Relaxed crystal structures

Ti4Os5Si (P4/mmm), relaxed in PBEsol:
{"group": "P4/mmm", "cell": {"a": 3.04, "c": 15.14}, "sites": [["Si", "1a", 0, 0, 0], ["Os", "2h", 0.5, 0.5, 0.0935], ["Ti", "2g", 0, 0, 0.1959], ["Os", "2h", 0.5, 0.5, 0.2968], ["Ti", "2g", 0, 0, 0.3988], ["Os", "1d", 0.5, 0.5, 0.5]]}

Ti13Si4B22 (Pmmm), relaxed in PBEsol:
{"group": "Pmmm", "cell": {"a": 3.019, "b": 3.207, "c": 74.008}, "sites": [["Ti", "1a", 0, 0, 0], ["Ti", "2s", 0.5, 0, 0.0353], ["Ti", "2q", 0, 0, 0.0705], ["Ti", "2s", 0.5, 0, 0.1058], ["Ti", "2q", 0, 0, 0.141], ["Ti", "2s", 0.5, 0, 0.1763], ["Ti", "2q", 0, 0, 0.2115], ["Ti", "2s", 0.5, 0, 0.2468], ["Ti", "2q", 0, 0, 0.2821], ["Ti", "2s", 0.5, 0, 0.3174], ["Ti", "2q", 0, 0, 0.3527], ["Ti", "2s", 0.5, 0, 0.387], ["Ti", "2r", 0, 0.5, 0.4431], ["Ti", "1d", 0.5, 0, 0.5], ["B", "2t", 0.5, 0.5, 0.0118], ["B", "2r", 0, 0.5, 0.0235], ["B", "2r", 0, 0.5, 0.047], ["B", "2t", 0.5, 0.5, 0.0588], ["B", "2t", 0.5, 0.5, 0.0823], ["B", "2r", 0, 0.5, 0.094], ["B", "2r", 0, 0.5, 0.1175], ["B", "2t", 0.5, 0.5, 0.1293], ["B", "2t", 0.5, 0.5, 0.1528], ["B", "2r", 0, 0.5, 0.1645], ["B", "2r", 0, 0.5, 0.188], ["B", "2t", 0.5, 0.5, 0.1998], ["B", "2t", 0.5, 0.5, 0.2233], ["B", "2r", 0, 0.5, 0.2351], ["B", "2r", 0, 0.5, 0.2586], ["B", "2t", 0.5, 0.5, 0.2703], ["B", "2t", 0.5, 0.5, 0.2939], ["B", "2r", 0, 0.5, 0.3056], ["B", "2r", 0, 0.5, 0.3291], ["B", "2t", 0.5, 0.5, 0.3408], ["B", "2t", 0.5, 0.5, 0.3645], ["B", "2r", 0, 0.5, 0.3764], ["Si", "2r", 0, 0.5, 0.406], ["Si", "2s", 0.5, 0, 0.4236], ["Si", "2s", 0.5, 0, 0.4628], ["Si", "2r", 0, 0.5, 0.4803]]}
